Relaxed structures: GaAs0.3125P0.6875/Al0.25Ga0.75As on GaAs(001)

Each layer is strained to the substrate's lattice, and an alloy is one quasirandom cell.

A superlattice of the two layers (Al7As33Ga41P15), relaxed in r2SCAN:
96
Lattice="7.9917 0 0 0 7.9917 0 0 0 33.0688" pbc="T T T"
Ga 4.04 0 0.617
Ga 7.943 0.011 0.634
Ga 4.001 3.994 0.662
Ga 7.985 3.984 0.679
As 2.005 0.007 1.983
P 5.983 0.009 1.971
P 2.007 3.985 1.987
P 5.984 3.986 1.989
Ga 5.948 1.99 3.313
Ga 2.001 5.946 3.323
Ga 5.989 6.001 3.272
Ga 2.046 2.041 3.359
P 4.012 1.997 4.701
As 7.978 1.996 4.693
As 4.011 5.995 4.701
As 7.975 5.995 4.695
Ga 4.049 3.951 6.049
Ga 3.999 0.045 6.076
Ga 7.99 0.003 6.107
Ga 7.937 3.993 6.083
P 2.004 0.008 7.41
P 5.988 0.007 7.409
As 2.004 3.989 7.412
P 5.986 3.988 7.416
Ga 5.994 2 8.727
Ga 5.987 5.992 8.718
Ga 1.997 1.952 8.773
Ga 2.004 6.04 8.761
P 4.011 1.994 10.053
P 7.976 1.994 10.054
P 4.01 5.998 10.051
P 7.977 5.998 10.053
Ga 4.049 -0.001 11.35
Ga 7.937 0.007 11.362
Ga 3.999 3.997 11.36
Ga 7.988 3.989 11.371
As 2.005 0.008 12.697
P 5.986 0.007 12.713
P 2.006 3.988 12.682
P 5.985 3.991 12.685
Ga 5.948 2.009 14.027
Ga 2 5.943 14.023
Ga 5.992 5.985 13.993
Ga 2.045 2.049 14.06
P 4.005 2.012 15.408
As 7.984 2.009 15.408
As 4.004 5.984 15.412
As 7.984 5.986 15.414
Al 0.003 0.006 16.803
Ga 3.999 0.046 16.765
Ga 4.008 3.953 16.785
Ga 7.983 3.993 16.821
As 2.009 0.01 18.197
As 5.988 0.011 18.199
As 2.01 3.988 18.205
As 5.986 3.987 18.224
Al 2.002 1.997 19.617
Ga 5.992 1.994 19.633
Al 2.01 5.996 19.599
Ga 5.982 5.999 19.613
As 0.005 1.996 21.029
As 3.992 1.997 21.035
As 0.003 5.996 21.007
As 3.992 5.995 21.028
Ga 3.999 3.998 22.439
Ga 7.989 4.001 22.432
Ga 3.998 7.989 22.442
Ga 7.99 7.986 22.435
As 1.996 0 23.848
As 1.998 3.996 23.845
As 5.995 3.997 23.847
As 5.995 7.99 23.849
Al 1.995 1.999 25.254
Ga 5.994 1.999 25.258
Ga 1.997 5.993 25.253
Ga 5.994 5.992 25.258
As 0.002 1.994 26.665
As 3.993 1.996 26.665
As 0 5.997 26.666
As 3.995 5.995 26.665
Al 0 0 28.079
Ga 0.002 3.996 28.069
Ga 3.994 3.996 28.073
Ga 3.999 7.99 28.082
As 1.996 3.997 29.491
As 5.995 3.998 29.473
As 1.994 7.989 29.494
As 5.997 7.988 29.493
Al 1.998 1.998 30.895
Ga 5.992 2.008 30.89
Al 1.994 5.992 30.903
Ga 5.996 5.981 30.899
As 3.999 2.009 32.297
As 7.987 2.009 32.3
As 3.999 5.981 32.301
As 7.987 5.982 32.321
